Relaxed structures from a DFT study of the etch step (*O)2SiF2 + H2O(g) → (*O)SiF2(OH) + *OH (H2O breaking the Si-O back bond; once the site has reacted with 1 HF) on α-cristobalite SiO2(101) with 4.9 single silanols per nm²

They can include metastable forms and reference structures, such as a clean host or a free molecule. Learned potentials proposed many of the starting structures, and made any amorphous part.

A slab (F2H16O63Si32), relaxed in r2SCAN+rVV10 with the first 40 atoms held:
113
Lattice="12.8567 0 0 -2.0524 12.6918 0 0 0 22.5" pbc="T T F"
H 7.08 2.814 6
H 3.353 5.987 6
H -0.375 9.16 6
H 8.755 12.333 6
H 1.73 0.184 6.474
H 10.859 3.357 6.474
H 7.132 6.53 6.474
H 3.405 9.703 6.474
O 5.86 1.102 7.332
O 2.133 4.275 7.332
O 11.262 7.448 7.332
O 7.535 10.621 7.332
Si 6.589 2.542 7.355
Si 2.862 5.715 7.355
Si -0.866 8.888 7.355
Si 8.264 12.061 7.355
Si 2.254 0.295 7.843
O 9.267 0.518 7.774
Si 11.383 3.467 7.843
O 5.539 3.691 7.774
Si 7.656 6.64 7.843
O 1.812 6.864 7.774
Si 3.929 9.813 7.843
O 10.941 10.037 7.774
O 0 2.816 7.898
O 9.129 5.989 7.898
O 5.402 9.162 7.898
O 1.675 12.335 7.898
Si 5.232 0.017 8.345
O 2.383 1.84 8.29
Si 1.505 3.19 8.345
O 11.512 5.013 8.29
Si 10.634 6.363 8.345
O 7.785 8.186 8.29
Si 6.907 9.536 8.345
O 4.058 11.358 8.29
O 7.806 2.577 8.414
O 4.078 5.75 8.414
O 0.351 8.923 8.414
O 9.481 12.096 8.414
Si 9.106 1.719 8.85
O 10.407 2.672 8.866
Si 5.379 4.893 8.85
O 6.678 5.85 8.859
Si 1.649 8.065 8.854
O 2.951 9.023 8.861
Si 10.778 11.237 8.851
O -0.773 12.191 8.862
O 1.519 3.854 9.812
O 10.648 7.036 9.81
O 6.955 10.15 9.827
O 5.266 0.619 9.85
O 5.211 4.296 10.339
O 10.566 10.675 10.347
O 8.907 1.122 10.35
O 1.453 7.497 10.352
H 5.387 11.988 10.751
O 0.02 2.245 11.234
Si 0.819 3.653 11.245
O 9.059 5.526 11.233
Si 9.936 6.885 11.245
Si 4.562 0.514 11.303
Si 6.223 10.023 11.264
O 5.399 8.639 11.368
O 5.205 11.284 11.384
O 1.724 11.801 11.397
O 3.536 1.75 11.52
O -0.192 4.876 11.543
O 8.982 8.146 11.552
Si 9.402 1.496 11.859
Si 5.664 4.579 11.87
Si 1.909 7.723 11.891
Si 11.047 10.929 11.873
O 9.567 3.089 12.03
O 3.37 7.101 12.148
O -0.346 10.295 12.097
O 10.837 0.839 12.176
O 7.126 3.96 12.174
O 5.774 6.158 12.156
O -1.685 12.506 12.197
Si 8.671 4.401 12.335
O 2.013 9.292 12.258
O 5.686 0.681 12.446
Si 12.4 1.188 12.374
O 1.966 3.68 12.386
O 11.091 6.841 12.381
Si 4.912 7.502 12.421
O 7.376 10.082 12.397
Si 1.192 10.67 12.424
Si 3.312 2.842 12.706
Si -0.442 5.972 12.713
Si 8.702 9.223 12.736
O 4.585 3.832 12.817
O 0.831 6.963 12.833
O 8.319 0.9 12.888
O 9.98 10.212 12.855
Si 6.886 0.527 13.487
O -0.188 1.843 13.84
O 8.961 4.971 13.828
O 5.073 8.014 13.944
O 1.395 11.295 13.911
O 2.972 2.12 14.124
H 9.885 4.959 14.117
O -0.807 5.219 14.112
O 8.356 8.467 14.132
H 0.72 1.781 14.167
F 4.862 11.799 14.154
H -0.373 4.381 14.302
H 8.819 7.652 14.346
H 5.958 8.237 14.254
H 3.641 1.572 14.542
H 1.573 10.689 14.632
F 6.563 1.528 14.665

A slab (F2H16O63Si32), relaxed in r2SCAN+rVV10 with the first 40 atoms held:
113
Lattice="12.8567 0 0 -2.0524 12.6918 0 0 0 22.5" pbc="T T F"
H 7.08 2.814 6
H 3.353 5.987 6
H -0.375 9.16 6
H 8.755 12.333 6
H 1.73 0.184 6.474
H 10.859 3.357 6.474
H 7.132 6.53 6.474
H 3.405 9.703 6.474
O 5.86 1.102 7.332
O 2.133 4.275 7.332
O 11.262 7.448 7.332
O 7.535 10.621 7.332
Si 6.589 2.542 7.355
Si 2.862 5.715 7.355
Si -0.866 8.888 7.355
Si 8.264 12.061 7.355
Si 2.254 0.295 7.843
O 9.267 0.518 7.774
Si 11.383 3.467 7.843
O 5.539 3.691 7.774
Si 7.656 6.64 7.843
O 1.812 6.864 7.774
Si 3.929 9.813 7.843
O 10.941 10.037 7.774
O 0 2.816 7.898
O 9.129 5.989 7.898
O 5.402 9.162 7.898
O 1.675 12.335 7.898
Si 5.232 0.017 8.345
O 2.383 1.84 8.29
Si 1.505 3.19 8.345
O 11.512 5.013 8.29
Si 10.634 6.363 8.345
O 7.785 8.186 8.29
Si 6.907 9.536 8.345
O 4.058 11.358 8.29
O 7.806 2.577 8.414
O 4.078 5.75 8.414
O 0.351 8.923 8.414
O 9.481 12.096 8.414
Si 10.779 11.239 8.85
Si 9.106 1.719 8.851
O 10.406 2.677 8.861
Si 5.378 4.891 8.854
O 6.679 5.846 8.862
Si 1.649 8.065 8.853
O 2.953 9.025 8.873
O -0.771 12.19 8.864
O 5.257 0.642 9.836
O 1.526 3.843 9.817
O 10.648 7.014 9.821
O 6.912 10.149 9.833
O 8.931 1.141 10.348
O 5.188 4.299 10.346
O 10.58 10.669 10.346
O 1.444 7.5 10.352
O 0.054 2.189 11.224
O 9.112 5.433 11.241
Si 4.588 0.446 11.284
Si 0.84 3.604 11.251
Si 9.958 6.814 11.262
O 5.587 8.366 11.274
Si 6.229 9.86 11.269
O 1.88 11.656 11.343
O 3.459 1.577 11.54
H 4.156 10.598 11.465
O -0.176 4.814 11.575
O 8.984 8.055 11.591
O 5.051 10.94 11.565
Si 9.426 1.423 11.861
Si 5.663 4.443 11.89
Si 1.937 7.667 11.886
Si 11.071 10.899 11.871
O 10.868 0.767 12.15
O 9.592 3.006 12.142
O 7.149 3.842 12.102
O 3.407 7.042 12.074
O -0.304 10.282 12.068
O -1.649 12.466 12.233
Si 8.674 4.321 12.342
O 5.757 5.984 12.341
O 2.068 9.234 12.293
O 5.693 0.648 12.437
Si 12.419 1.145 12.371
O 2.001 3.619 12.381
O 11.124 6.789 12.388
Si 4.954 7.379 12.404
O 7.399 10.027 12.371
Si 1.233 10.612 12.41
Si 3.288 2.697 12.71
Si -0.414 5.92 12.736
Si 8.724 9.173 12.741
O 4.614 3.614 12.8
O 0.87 6.905 12.833
O 10.014 10.151 12.839
O 8.356 0.742 12.856
Si 6.902 0.556 13.478
O -0.193 1.826 13.829
O 8.878 4.946 13.829
O 5.041 8.06 13.867
O 1.377 11.264 13.897
O 2.903 1.977 14.12
O -0.761 5.187 14.146
H 0.715 1.778 14.161
H 9.775 4.902 14.184
H 5.913 8.278 14.217
O 8.375 8.46 14.158
H -0.371 4.322 14.311
F 4.749 11.895 14.277
H 3.348 1.157 14.355
H 8.784 7.614 14.36
F 6.661 1.686 14.549
H 2.076 10.915 14.458

A slab (F2H16O63Si32), relaxed in r2SCAN+rVV10 with the first 40 atoms held:
113
Lattice="12.8567 0 0 -2.0524 12.6918 0 0 0 22.5" pbc="T T F"
H 7.08 2.814 6
H 3.353 5.987 6
H -0.375 9.16 6
H 8.755 12.333 6
H 1.73 0.184 6.474
H 10.859 3.357 6.474
H 7.132 6.53 6.474
H 3.405 9.703 6.474
O 5.86 1.102 7.332
O 2.133 4.275 7.332
O 11.262 7.448 7.332
O 7.535 10.621 7.332
Si 6.589 2.542 7.355
Si 2.862 5.715 7.355
Si -0.866 8.888 7.355
Si 8.264 12.061 7.355
Si 2.254 0.295 7.843
O 9.267 0.518 7.774
Si 11.383 3.467 7.843
O 5.539 3.691 7.774
Si 7.656 6.64 7.843
O 1.812 6.864 7.774
Si 3.929 9.813 7.843
O 10.941 10.037 7.774
O 0 2.816 7.898
O 9.129 5.989 7.898
O 5.402 9.162 7.898
O 1.675 12.335 7.898
Si 5.232 0.017 8.345
O 2.383 1.84 8.29
Si 1.505 3.19 8.345
O 11.512 5.013 8.29
Si 10.634 6.363 8.345
O 7.785 8.186 8.29
Si 6.907 9.536 8.345
O 4.058 11.358 8.29
O 7.806 2.577 8.414
O 4.078 5.75 8.414
O 0.351 8.923 8.414
O 9.481 12.096 8.414
Si 10.778 11.238 8.849
Si 9.107 1.719 8.851
O 10.407 2.676 8.861
Si 5.378 4.891 8.856
O 6.681 5.845 8.862
Si 1.649 8.066 8.852
O 2.954 9.019 8.866
O -0.771 12.189 8.866
O 5.258 0.634 9.838
O 1.533 3.837 9.819
O 10.668 7.015 9.818
O 6.897 10.171 9.828
O 10.556 10.667 10.343
O 8.937 1.147 10.352
O 5.194 4.31 10.354
O 1.438 7.509 10.355
O 0.091 2.152 11.224
O 9.13 5.42 11.216
O 5.653 8.311 11.239
Si 4.594 0.422 11.284
Si 0.857 3.578 11.254
Si 9.982 6.796 11.255
Si 6.249 9.825 11.263
O 1.835 11.662 11.353
O 3.482 1.571 11.542
O -0.176 4.772 11.584
O 9.003 8.028 11.588
O 5.049 10.878 11.559
Si 9.442 1.435 11.86
Si 5.673 4.437 11.899
Si 1.938 7.665 11.887
Si 11.06 10.868 11.866
O 3.42 7.059 12.048
O -0.323 10.224 12.035
O 9.62 3.016 12.143
O 7.165 3.843 12.102
O 10.878 0.765 12.151
O -1.649 12.43 12.249
Si 8.691 4.325 12.33
O 2.031 9.218 12.345
H 4.527 10.65 12.337
O 5.709 0.609 12.435
Si 12.435 1.121 12.373
O 2.02 3.607 12.382
O 5.752 5.968 12.385
O 11.144 6.764 12.384
Si 4.969 7.376 12.38
O 7.415 9.974 12.379
Si 1.203 10.602 12.396
Si 3.306 2.683 12.713
Si -0.399 5.889 12.736
O 4.635 3.595 12.809
O 0.894 6.86 12.829
Si 8.739 9.127 12.751
O 10.017 10.12 12.85
O 8.364 0.792 12.87
Si 6.916 0.538 13.476
O -0.174 1.807 13.83
O 8.896 4.974 13.81
O 5.046 8.125 13.815
O 1.356 11.326 13.852
O 2.92 1.959 14.121
H 0.74 1.771 14.151
H 9.795 4.927 14.163
O -0.754 5.165 14.151
H 5.919 8.298 14.187
O 8.41 8.393 14.163
F 4.832 11.825 14.194
H 3.366 1.134 14.341
H -0.384 4.288 14.308
H 8.734 7.496 14.296
F 6.63 1.598 14.601
H 1.272 10.781 14.637

A slab (F2H16O63Si32), relaxed in r2SCAN+rVV10 with the first 40 atoms held:
113
Lattice="12.8567 0 0 -2.0524 12.6918 0 0 0 22.5" pbc="T T F"
H 7.08 2.814 6
H 3.353 5.987 6
H -0.375 9.16 6
H 8.755 12.333 6
H 1.73 0.184 6.474
H 10.859 3.357 6.474
H 7.132 6.53 6.474
H 3.405 9.703 6.474
O 5.86 1.102 7.332
O 2.133 4.275 7.332
O 11.262 7.448 7.332
O 7.535 10.621 7.332
Si 6.589 2.542 7.355
Si 2.862 5.715 7.355
Si -0.866 8.888 7.355
Si 8.264 12.061 7.355
Si 2.254 0.295 7.843
O 9.267 0.518 7.774
Si 11.383 3.467 7.843
O 5.539 3.691 7.774
Si 7.656 6.64 7.843
O 1.812 6.864 7.774
Si 3.929 9.813 7.843
O 10.941 10.037 7.774
O 0 2.816 7.898
O 9.129 5.989 7.898
O 5.402 9.162 7.898
O 1.675 12.335 7.898
Si 5.232 0.017 8.345
O 2.383 1.84 8.29
Si 1.505 3.19 8.345
O 11.512 5.013 8.29
Si 10.634 6.363 8.345
O 7.785 8.186 8.29
Si 6.907 9.536 8.345
O 4.058 11.358 8.29
O 7.806 2.577 8.414
O 4.078 5.75 8.414
O 0.351 8.923 8.414
O 9.481 12.096 8.414
Si 9.106 1.719 8.85
O 10.407 2.672 8.866
Si 5.379 4.893 8.851
O 6.678 5.85 8.859
Si 1.649 8.065 8.854
O 2.95 9.023 8.861
Si 10.778 11.237 8.851
O -0.773 12.191 8.862
O 1.519 3.852 9.813
O 10.646 7.036 9.811
O 6.956 10.15 9.827
O 5.27 0.619 9.85
O 8.905 1.122 10.349
O 5.209 4.297 10.34
O 10.567 10.673 10.347
O 1.452 7.499 10.353
H 5.375 11.976 10.751
O 0.019 2.242 11.235
Si 0.819 3.649 11.247
O 9.062 5.519 11.232
Si 9.936 6.88 11.246
Si 4.562 0.508 11.301
Si 6.224 10.017 11.263
O 5.408 8.628 11.365
O 5.198 11.271 11.385
O 1.724 11.794 11.385
O 3.534 1.741 11.518
O -0.191 4.873 11.547
O 8.979 8.138 11.556
Si 9.4 1.49 11.859
Si 5.661 4.573 11.873
Si 1.909 7.723 11.893
Si 11.045 10.927 11.874
O 9.566 3.083 12.039
O 3.371 7.101 12.148
O -0.347 10.294 12.099
O 10.835 0.833 12.173
O 7.125 3.955 12.172
O 5.772 6.151 12.168
O -1.686 12.503 12.199
Si 8.67 4.397 12.336
O 2.012 9.291 12.265
O 5.681 0.67 12.45
Si 12.397 1.184 12.373
O 1.967 3.674 12.387
O 11.091 6.838 12.381
Si 4.913 7.499 12.423
O 7.377 10.081 12.396
Si 1.192 10.67 12.42
Si 3.311 2.832 12.706
Si -0.441 5.97 12.715
Si 8.701 9.219 12.738
O 4.584 3.821 12.817
O 0.832 6.96 12.835
O 8.316 0.89 12.885
O 9.98 10.207 12.855
Si 6.885 0.518 13.487
O -0.195 1.839 13.84
O 8.955 4.973 13.827
O 5.072 8.02 13.943
O 1.397 11.308 13.902
O 2.969 2.107 14.121
H 9.878 4.961 14.119
O -0.807 5.22 14.115
O 8.353 8.466 14.135
H 0.713 1.777 14.169
F 4.862 11.79 14.154
H -0.37 4.385 14.31
H 8.796 7.637 14.339
H 5.955 8.253 14.251
H 3.62 1.521 14.517
H 1.581 10.708 14.628
F 6.564 1.521 14.663

A slab (F2H18O64Si32), relaxed in r2SCAN+rVV10 with the first 40 atoms held:
116
Lattice="12.8567 0 0 -2.0524 12.6918 0 0 0 22.5" pbc="T T F"
H 7.08 2.814 6
H 3.353 5.987 6
H -0.375 9.16 6
H 8.755 12.333 6
H 1.73 0.184 6.474
H 10.859 3.357 6.474
H 7.132 6.53 6.474
H 3.405 9.703 6.474
O 5.86 1.102 7.332
O 2.133 4.275 7.332
O 11.262 7.448 7.332
O 7.535 10.621 7.332
Si 6.589 2.542 7.355
Si 2.862 5.715 7.355
Si -0.866 8.888 7.355
Si 8.264 12.061 7.355
Si 2.254 0.295 7.843
O 9.267 0.518 7.774
Si 11.383 3.467 7.843
O 5.539 3.691 7.774
Si 7.656 6.64 7.843
O 1.812 6.864 7.774
Si 3.929 9.813 7.843
O 10.941 10.037 7.774
O 0 2.816 7.898
O 9.129 5.989 7.898
O 5.402 9.162 7.898
O 1.675 12.335 7.898
Si 5.232 0.017 8.345
O 2.383 1.84 8.29
Si 1.505 3.19 8.345
O 11.512 5.013 8.29
Si 10.634 6.363 8.345
O 7.785 8.186 8.29
Si 6.907 9.536 8.345
O 4.058 11.358 8.29
O 7.806 2.577 8.414
O 4.078 5.75 8.414
O 0.351 8.923 8.414
O 9.481 12.096 8.414
Si 9.105 1.72 8.847
Si 1.652 8.067 8.849
O 10.408 2.671 8.867
Si 5.374 4.892 8.852
O 6.679 5.843 8.862
O 2.951 9.028 8.859
Si 10.78 11.236 8.851
O -0.774 12.193 8.862
O 5.307 0.627 9.842
O 1.48 3.848 9.82
O 10.656 6.997 9.828
O 6.953 10.157 9.826
O 8.899 1.119 10.34
O 5.154 4.299 10.335
O 1.48 7.5 10.345
O 10.59 10.661 10.346
H 5.222 11.815 10.748
Si 4.564 0.492 11.269
O 0.021 2.26 11.301
Si 0.823 3.673 11.282
O 9.065 5.492 11.275
Si 9.969 6.837 11.279
O 5.522 8.514 11.34
Si 6.257 9.952 11.272
O 1.74 11.771 11.3
O 5.173 11.153 11.446
O 3.513 1.701 11.478
O -0.172 4.887 11.638
O 9.017 8.109 11.567
Si 9.392 1.447 11.852
Si 5.651 4.495 11.866
Si 1.959 7.744 11.873
Si 11.074 10.911 11.872
O 7.123 3.851 12.044
O 10.829 0.778 12.148
O 9.57 3.032 12.09
O 3.413 7.099 12.124
O -0.31 10.303 12.111
O 5.781 6.055 12.24
O 2.093 9.32 12.218
O -1.667 12.494 12.183
Si 8.64 4.34 12.328
O 5.663 0.643 12.441
Si 12.382 1.148 12.365
O 2.011 3.677 12.376
O 11.109 6.799 12.423
Si 4.962 7.439 12.424
O 7.412 10.048 12.4
Si 1.237 10.671 12.381
Si 3.303 2.767 12.691
Si 8.741 9.191 12.744
O 4.61 3.709 12.825
Si -0.375 6.013 12.805
O 0.866 7.047 12.82
O 8.317 0.812 12.867
O 10.013 10.192 12.854
Si 6.87 0.536 13.481
O 8.855 4.91 13.827
O 12.569 1.726 13.888
O 5.116 8.016 13.925
O 1.438 11.32 13.866
O 2.911 1.981 14.064
O 8.406 8.44 14.147
H 0.627 1.89 14.165
H 6.007 8.206 14.241
F 4.774 11.841 14.223
H 3.327 1.132 14.25
O -0.43 5.401 14.286
H 8.863 7.615 14.339
H 9.381 4.335 14.41
H 2.141 10.944 14.402
F 6.604 1.609 14.604
H 11.754 4.762 14.572
H 11.33 2.686 14.735
O 10.746 3.359 15.146
H 10.757 3.18 16.09

A slab (F2H18O64Si32), relaxed in r2SCAN+rVV10 with the first 40 atoms held:
116
Lattice="12.8567 0 0 -2.0524 12.6918 0 0 0 22.5" pbc="T T F"
H 7.08 2.814 6
H 3.353 5.987 6
H -0.375 9.16 6
H 8.755 12.333 6
H 1.73 0.184 6.474
H 10.859 3.357 6.474
H 7.132 6.53 6.474
H 3.405 9.703 6.474
O 5.86 1.102 7.332
O 2.133 4.275 7.332
O 11.262 7.448 7.332
O 7.535 10.621 7.332
Si 6.589 2.542 7.355
Si 2.862 5.715 7.355
Si -0.866 8.888 7.355
Si 8.264 12.061 7.355
Si 2.254 0.295 7.843
O 9.267 0.518 7.774
Si 11.383 3.467 7.843
O 5.539 3.691 7.774
Si 7.656 6.64 7.843
O 1.812 6.864 7.774
Si 3.929 9.813 7.843
O 10.941 10.037 7.774
O 0 2.816 7.898
O 9.129 5.989 7.898
O 5.402 9.162 7.898
O 1.675 12.335 7.898
Si 5.232 0.017 8.345
O 2.383 1.84 8.29
Si 1.505 3.19 8.345
O 11.512 5.013 8.29
Si 10.634 6.363 8.345
O 7.785 8.186 8.29
Si 6.907 9.536 8.345
O 4.058 11.358 8.29
O 7.806 2.577 8.414
O 4.078 5.75 8.414
O 0.351 8.923 8.414
O 9.481 12.096 8.414
Si 9.108 1.72 8.849
Si 10.778 11.238 8.849
O 10.408 2.674 8.866
Si 5.378 4.892 8.855
O 6.678 5.849 8.859
Si 1.649 8.063 8.851
O 2.949 9.025 8.862
O -0.77 12.188 8.864
O 1.524 3.887 9.792
O 10.655 7.038 9.809
O 6.953 10.153 9.827
O 5.235 0.602 9.861
O 5.212 4.297 10.347
O 1.456 7.475 10.341
O 10.56 10.675 10.343
O 8.932 1.125 10.353
H 5.397 11.985 10.81
O 0.111 2.236 11.225
Si 0.851 3.675 11.234
O 9.077 5.517 11.228
Si 9.95 6.878 11.246
Si 4.596 0.551 11.348
Si 6.243 10.014 11.274
O 5.434 8.621 11.38
O 5.21 11.261 11.419
O -0.203 4.863 11.538
O 3.543 1.756 11.575
O 8.994 8.136 11.558
O 1.814 11.822 11.573
Si 9.469 1.494 11.849
Si 5.677 4.563 11.88
Si 1.929 7.693 11.875
Si 11.067 10.921 11.86
O 9.597 3.087 12.041
O -0.323 10.271 12.041
O 10.912 0.856 12.147
O 3.394 7.076 12.121
O 7.146 3.94 12.157
O 5.802 6.142 12.173
O 2.037 9.264 12.228
O -1.633 12.49 12.197
O 2.015 3.768 12.342
Si 8.686 4.393 12.33
O 5.783 0.79 12.418
Si 12.477 1.191 12.369
O 11.106 6.838 12.382
Si 4.929 7.482 12.422
O 7.409 10.086 12.394
Si 1.201 10.619 12.448
Si 3.304 2.872 12.75
Si -0.431 5.96 12.71
Si 8.728 9.218 12.74
O 4.614 3.823 12.846
O 0.85 6.943 12.825
O 8.42 0.853 12.89
O 10.015 10.199 12.855
Si 6.958 0.621 13.479
O -0.107 1.847 13.829
O 8.963 4.974 13.821
O 5.06 7.999 13.947
O 1.298 11.088 14.014
H 0.822 1.868 14.116
O 2.861 2.208 14.145
H 9.883 4.955 14.121
O -0.795 5.218 14.114
O 8.387 8.466 14.139
F 4.805 11.931 14.223
H -0.343 4.393 14.322
H 8.797 7.614 14.317
H 5.938 8.231 14.271
F 6.725 1.69 14.623
H 3.441 1.619 14.699
H 0.962 10.461 14.662
H 2.103 12.383 15.064
O 4.208 0.508 15.588
H 5.138 0.673 15.767

A slab (F2H18O64Si32), relaxed in r2SCAN+rVV10 with the first 40 atoms held:
116
Lattice="12.8567 0 0 -2.0524 12.6918 0 0 0 22.5" pbc="T T F"
H 7.08 2.814 6
H 3.353 5.987 6
H -0.375 9.16 6
H 8.755 12.333 6
H 1.73 0.184 6.474
H 10.859 3.357 6.474
H 7.132 6.53 6.474
H 3.405 9.703 6.474
O 5.86 1.102 7.332
O 2.133 4.275 7.332
O 11.262 7.448 7.332
O 7.535 10.621 7.332
Si 6.589 2.542 7.355
Si 2.862 5.715 7.355
Si -0.866 8.888 7.355
Si 8.264 12.061 7.355
Si 2.254 0.295 7.843
O 9.267 0.518 7.774
Si 11.383 3.467 7.843
O 5.539 3.691 7.774
Si 7.656 6.64 7.843
O 1.812 6.864 7.774
Si 3.929 9.813 7.843
O 10.941 10.037 7.774
O 0 2.816 7.898
O 9.129 5.989 7.898
O 5.402 9.162 7.898
O 1.675 12.335 7.898
Si 5.232 0.017 8.345
O 2.383 1.84 8.29
Si 1.505 3.19 8.345
O 11.512 5.013 8.29
Si 10.634 6.363 8.345
O 7.785 8.186 8.29
Si 6.907 9.536 8.345
O 4.058 11.358 8.29
O 7.806 2.577 8.414
O 4.078 5.75 8.414
O 0.351 8.923 8.414
O 9.481 12.096 8.414
Si 9.104 1.719 8.848
Si 1.652 8.067 8.848
O 10.408 2.669 8.866
Si 5.376 4.892 8.851
O 6.678 5.845 8.861
O 2.951 9.027 8.861
Si 10.78 11.237 8.853
O -0.773 12.193 8.861
O 5.294 0.633 9.842
O 1.499 3.842 9.82
O 10.653 7.004 9.825
O 6.957 10.158 9.826
O 8.893 1.111 10.339
O 5.162 4.299 10.335
O 1.475 7.503 10.347
O 10.591 10.67 10.351
H 5.291 11.881 10.767
Si 4.56 0.51 11.274
O 0.014 2.271 11.3
Si 0.821 3.676 11.271
O 9.046 5.513 11.272
Si 9.955 6.849 11.271
O 5.495 8.553 11.35
Si 6.255 9.976 11.272
O 1.736 11.789 11.323
O 5.186 11.192 11.434
O 3.512 1.722 11.489
O -0.165 4.913 11.578
O 9.018 8.13 11.561
Si 9.392 1.468 11.845
Si 5.657 4.516 11.863
Si 1.958 7.752 11.873
Si 11.067 10.931 11.879
O 9.565 3.053 12.05
O 10.824 0.795 12.148
O 7.121 3.869 12.066
O 3.409 7.109 12.134
O -0.318 10.321 12.124
O 5.785 6.082 12.215
O 2.078 9.325 12.22
O -1.676 12.512 12.19
Si 8.646 4.36 12.34
O 5.664 0.669 12.442
Si 12.375 1.17 12.38
O 1.995 3.696 12.386
O 11.105 6.806 12.409
Si 4.96 7.457 12.423
O 7.409 10.062 12.401
Si 1.23 10.683 12.394
Si 3.301 2.797 12.694
Si 8.738 9.203 12.746
O 4.599 3.75 12.823
Si -0.385 6.015 12.754
O 0.871 7.035 12.828
O 8.319 0.843 12.875
O 10.006 10.207 12.861
Si 6.871 0.554 13.479
O 8.884 4.927 13.826
O 12.555 1.758 13.892
O 5.115 8.014 13.933
O 1.442 11.31 13.886
O 2.92 2.033 14.082
O 8.4 8.442 14.141
H 0.61 1.873 14.195
O -0.575 5.299 14.194
F 4.781 11.854 14.212
H 3.384 1.223 14.315
H 8.849 7.612 14.333
H 6.006 8.199 14.251
H 9.398 4.339 14.429
H 2.147 10.927 14.415
F 6.604 1.615 14.615
H 11.131 2.862 14.792
H 0.173 5.299 14.793
O 10.322 3.14 15.25
H 9.884 2.323 15.505

A slab (F2H18O64Si32), relaxed in r2SCAN+rVV10 with the first 40 atoms held:
116
Lattice="12.8567 0 0 -2.0524 12.6918 0 0 0 22.5" pbc="T T F"
H 7.08 2.814 6
H 3.353 5.987 6
H -0.375 9.16 6
H 8.755 12.333 6
H 1.73 0.184 6.474
H 10.859 3.357 6.474
H 7.132 6.53 6.474
H 3.405 9.703 6.474
O 5.86 1.102 7.332
O 2.133 4.275 7.332
O 11.262 7.448 7.332
O 7.535 10.621 7.332
Si 6.589 2.542 7.355
Si 2.862 5.715 7.355
Si -0.866 8.888 7.355
Si 8.264 12.061 7.355
Si 2.254 0.295 7.843
O 9.267 0.518 7.774
Si 11.383 3.467 7.843
O 5.539 3.691 7.774
Si 7.656 6.64 7.843
O 1.812 6.864 7.774
Si 3.929 9.813 7.843
O 10.941 10.037 7.774
O 0 2.816 7.898
O 9.129 5.989 7.898
O 5.402 9.162 7.898
O 1.675 12.335 7.898
Si 5.232 0.017 8.345
O 2.383 1.84 8.29
Si 1.505 3.19 8.345
O 11.512 5.013 8.29
Si 10.634 6.363 8.345
O 7.785 8.186 8.29
Si 6.907 9.536 8.345
O 4.058 11.358 8.29
O 7.806 2.577 8.414
O 4.078 5.75 8.414
O 0.351 8.923 8.414
O 9.481 12.096 8.414
Si 9.107 1.721 8.847
O 10.407 2.673 8.865
Si 5.379 4.893 8.85
O 6.678 5.849 8.86
Si 1.65 8.065 8.856
O 2.95 9.024 8.861
Si 10.778 11.237 8.852
O -0.773 12.19 8.862
O 1.512 3.845 9.816
O 10.641 7.038 9.81
O 6.951 10.157 9.823
O 5.275 0.615 9.853
O 8.916 1.122 10.346
O 5.205 4.291 10.337
O 10.561 10.674 10.346
O 1.463 7.503 10.358
H 5.335 11.951 10.746
O 0 2.24 11.241
O 9.051 5.529 11.232
Si 9.928 6.889 11.247
Si 4.56 0.499 11.299
Si 0.81 3.644 11.25
O 5.411 8.608 11.343
Si 6.217 10.005 11.256
O 5.184 11.253 11.393
O 1.727 11.783 11.377
O 3.529 1.729 11.515
O -0.194 4.871 11.549
O 8.975 8.147 11.561
Si 9.4 1.505 11.853
Si 5.657 4.561 11.871
Si 1.909 7.725 11.903
Si 11.035 10.919 11.876
O 9.571 3.094 12.026
O -0.356 10.288 12.093
O 10.821 0.83 12.21
O 7.124 3.944 12.163
O 5.766 6.136 12.169
O 3.373 7.114 12.172
O -1.7 12.497 12.202
Si 8.665 4.402 12.331
O 2.001 9.293 12.28
Si 12.394 1.182 12.386
O 1.963 3.663 12.385
O 11.087 6.838 12.378
Si 4.923 7.494 12.424
O 7.364 10.078 12.391
Si 1.18 10.672 12.419
O 5.673 0.655 12.457
Si 3.305 2.819 12.705
Si -0.447 5.97 12.716
O 4.581 3.804 12.812
O 0.829 6.956 12.834
Si 8.689 9.22 12.754
O 8.31 0.904 12.874
O 9.975 10.197 12.856
Si 6.882 0.544 13.491
O -0.193 1.841 13.846
O 8.943 4.967 13.826
O 5.129 8.032 13.932
O 1.376 11.341 13.888
H 8.053 12.147 14.047
O 2.962 2.089 14.117
H 9.863 4.953 14.127
O -0.818 5.224 14.116
O 8.309 8.438 14.126
H 0.705 1.756 14.194
H 6.036 8.18 14.23
F 4.894 11.823 14.18
H -0.37 4.4 14.332
H 8.781 7.632 14.353
H 3.588 1.458 14.484
F 6.559 1.559 14.651
H 1.375 10.764 14.654
H 7.097 11.311 14.866
O 7.987 11.676 14.884
